Relaxed structures: Cmcm BaPdS2(010) on P63/mmc TlInS2(0001)

2 cells of BaPdS2(010) on 6 of TlInS2(0001), with [100] along [01-10]; the film is strained by +2.8% and −1.8% in the plane and −0.1% along its normal. The learned potential PET-MAD placed the film on the substrate, for up to three pairs of terminations. DFT then relaxed up to 6 Å on each side of the interface, with the rest of the substrate held and the rest of the film rigid, and the same atoms of each slab alone.

The interface (20 Ba, 18 In, 20 Pd, 76 S and 18 Tl atoms), relaxed in r2SCAN+rVV10:
152
Lattice="-5.7632 -3.3274 0 5.7632 -9.9822 0 0 0 60.48" pbc="T T F"
Tl 1.953 -12.18 6.509
Tl 0.032 -8.852 6.509
Tl -1.889 -5.525 6.509
S 0.015 -11.08 8.447
S -1.906 -7.753 8.447
S -3.827 -4.425 8.447
S 3.827 -11.098 8.485
S 1.906 -7.77 8.485
S -0.015 -4.443 8.485
In 1.94 -9.97 9.905
In 5.744 -9.991 9.906
In 3.823 -6.663 9.906
In 0.019 -6.643 9.905
In -1.902 -3.315 9.905
In 1.902 -3.336 9.906
S 1.899 -12.211 11.345
S -0.023 -8.884 11.345
S -1.944 -5.557 11.345
S 3.858 -8.861 11.35
S 1.937 -5.534 11.35
S 0.016 -2.207 11.35
Tl 0 -11.091 13.623
Tl -1.921 -7.764 13.623
Tl 1.921 -7.764 13.623
Tl -3.842 -4.436 13.623
Tl 0 -4.436 13.623
Tl -1.921 -1.109 13.623
S 0 -8.873 15.895
S 3.842 -8.873 15.895
S -1.921 -5.546 15.895
S 1.921 -5.546 15.895
S -3.842 -2.218 15.895
S 0 -2.218 15.895
In 1.921 -9.982 17.339
In 0 -6.655 17.339
In 3.842 -6.655 17.339
In -1.921 -3.327 17.339
In 1.921 -3.327 17.339
In 0 0 17.339
S 0 -11.091 18.783
S -1.921 -7.764 18.783
S 1.921 -7.764 18.783
S -3.842 -4.436 18.783
S 0 -4.436 18.783
S -1.921 -1.109 18.783
Tl 0 -8.873 21.056
Tl 3.842 -8.873 21.056
Tl -1.921 -5.546 21.056
Tl 1.921 -5.546 21.056
Tl -3.842 -2.218 21.056
Tl 0 -2.218 21.056
S 0.046 -4.452 23.25
S 3.848 -11.04 23.253
S -3.848 -4.437 23.31
S -0.061 -11.086 23.374
S -1.949 -7.816 23.372
S 1.911 -7.768 23.412
In -1.899 -3.312 24.648
In 1.919 -9.99 24.733
In -0.008 -6.649 24.73
In 5.74 -9.989 24.796
In 1.901 -3.34 24.794
In 3.808 -6.672 24.897
S 1.986 -12.133 26.127
S -1.83 -5.519 26.122
S -0.076 -2.26 26.139
S -0.047 -8.897 26.307
S 3.81 -8.93 26.315
S 1.854 -5.54 26.313
Tl -3.818 -4.425 27.952
Tl -1.927 -7.735 28.149
Tl 0.017 -11.103 28.15
Ba 3.409 -10.29 29.549
Ba 0.472 -5.202 29.547
S 3.427 -6.881 30.214
S 0.465 -8.59 30.274
S -2.412 -3.597 30.385
S 0.53 -1.899 30.406
Pd -0.231 -10.637 31.272
Pd -1.654 -8.172 31.273
Pd -3.1 -5.66 31.323
Pd -4.543 -3.162 31.323
S 1.884 -11.068 32.228
S 4.847 -9.365 32.218
S -0.97 -6.124 32.227
S 1.985 -4.409 32.218
Ba 1.956 -7.735 32.85
Ba -0.945 -2.759 32.943
Ba 0.498 -11.902 34.96
Ba -2.384 -6.911 34.96
S 0.555 -8.556 35.581
S 3.319 -6.928 35.585
S -2.326 -3.564 35.581
S 0.437 -1.937 35.585
Pd 2.659 -8.991 36.581
Pd 1.217 -6.496 36.585
Pd -0.223 -4 36.581
Pd -1.664 -1.505 36.585
S 1.995 -11.054 37.585
S 4.76 -9.422 37.582
S -0.886 -6.062 37.585
S 1.879 -4.431 37.582
Ba -0.943 -9.405 38.205
Ba -3.825 -4.414 38.205
Ba 3.38 -10.238 40.286
Ba 0.498 -5.247 40.286
S 0.437 -8.592 40.912
S 3.437 -6.892 40.908
S -2.445 -3.601 40.912
S 0.555 -1.901 40.908
Pd -0.223 -10.655 41.907
Pd -1.664 -8.16 41.912
Pd -3.104 -5.663 41.907
Pd -4.546 -3.168 41.912
S 1.879 -11.086 42.908
S 4.877 -9.39 42.911
S -1.003 -6.095 42.908
S 1.995 -4.399 42.911
Ba 1.938 -7.741 43.532
Ba -0.943 -2.75 43.532
Ba 0.498 -11.902 45.613
Ba -2.384 -6.911 45.613
S 0.555 -8.556 46.234
S 3.319 -6.928 46.239
S -2.326 -3.564 46.234
S 0.437 -1.937 46.239
Pd 2.659 -8.991 47.234
Pd 1.217 -6.496 47.238
Pd -0.223 -4 47.234
Pd -1.664 -1.505 47.238
S 1.995 -11.054 48.238
S 4.76 -9.422 48.235
S -0.886 -6.062 48.238
S 1.879 -4.431 48.235
Ba -0.943 -9.405 48.859
Ba -3.825 -4.414 48.859
Ba 3.385 -10.242 50.948
Ba 0.503 -5.251 50.948
S 0.447 -8.6 51.557
S 3.433 -6.877 51.557
S -2.434 -3.609 51.557
S 0.551 -1.886 51.557
Pd -0.218 -10.653 52.593
Pd -1.663 -8.154 52.599
Pd -3.1 -5.662 52.593
Pd -4.544 -3.163 52.599
S 1.872 -11.103 53.627
S 4.887 -9.364 53.62
S -1.009 -6.112 53.627
S 2.006 -4.373 53.62
Ba 1.939 -7.739 54.005
Ba -0.943 -2.748 54.005

The strained slab of Cmcm BaPdS2(010) alone (20 Ba, 20 Pd and 40 S atoms), relaxed in r2SCAN+rVV10:
80
Lattice="-5.7632 -3.3274 0 5.7632 -9.9822 0 0 0 38.4" pbc="T T F"
Ba 3.368 -10.243 7.11
Ba 0.487 -5.252 7.11
S 0.413 -8.622 7.501
S 3.443 -6.873 7.503
S -2.469 -3.631 7.501
S 0.562 -1.882 7.503
Pd -0.233 -10.657 8.517
Pd -1.672 -8.166 8.518
Pd -3.115 -5.666 8.517
Pd -4.554 -3.175 8.518
S 1.868 -11.111 9.549
S 4.87 -9.376 9.547
S -1.014 -6.12 9.549
S 1.989 -4.385 9.547
Ba 1.927 -7.75 10.151
Ba -0.955 -2.759 10.151
Ba 0.485 -11.909 12.251
Ba -2.397 -6.918 12.251
S 0.542 -8.563 12.872
S 3.305 -6.936 12.876
S -2.339 -3.572 12.872
S 0.424 -1.945 12.876
Pd 2.646 -8.998 13.871
Pd 1.204 -6.503 13.876
Pd -0.236 -4.007 13.871
Pd -1.677 -1.512 13.876
S 1.982 -11.061 14.875
S 4.747 -9.43 14.872
S -0.9 -6.07 14.875
S 1.866 -4.439 14.872
Ba -0.956 -9.412 15.496
Ba -3.838 -4.421 15.496
Ba 3.367 -10.245 17.577
Ba 0.485 -5.254 17.577
S 0.424 -8.6 18.203
S 3.424 -6.899 18.198
S -2.458 -3.608 18.203
S 0.542 -1.908 18.198
Pd -0.236 -10.662 19.198
Pd -1.678 -8.167 19.203
Pd -3.117 -5.671 19.198
Pd -4.559 -3.176 19.203
S 1.866 -11.093 20.199
S 4.864 -9.397 20.202
S -1.016 -6.102 20.199
S 1.982 -4.406 20.202
Ba 1.925 -7.749 20.823
Ba -0.956 -2.757 20.823
Ba 0.485 -11.909 22.904
Ba -2.397 -6.918 22.904
S 0.542 -8.563 23.525
S 3.305 -6.936 23.529
S -2.339 -3.572 23.525
S 0.424 -1.945 23.529
Pd 2.646 -8.998 24.525
Pd 1.204 -6.503 24.529
Pd -0.236 -4.007 24.525
Pd -1.677 -1.512 24.529
S 1.982 -11.061 25.529
S 4.747 -9.43 25.525
S -0.9 -6.07 25.529
S 1.866 -4.439 25.525
Ba -0.956 -9.412 26.149
Ba -3.838 -4.421 26.149
Ba 3.372 -10.25 28.238
Ba 0.49 -5.259 28.238
S 0.434 -8.608 28.847
S 3.42 -6.884 28.847
S -2.448 -3.617 28.847
S 0.538 -1.893 28.847
Pd -0.232 -10.66 29.883
Pd -1.676 -8.161 29.89
Pd -3.113 -5.669 29.883
Pd -4.557 -3.17 29.89
S 1.859 -11.11 30.917
S 4.874 -9.371 30.91
S -1.022 -6.119 30.917
S 1.992 -4.38 30.91
Ba 1.926 -7.747 31.296
Ba -0.956 -2.756 31.296
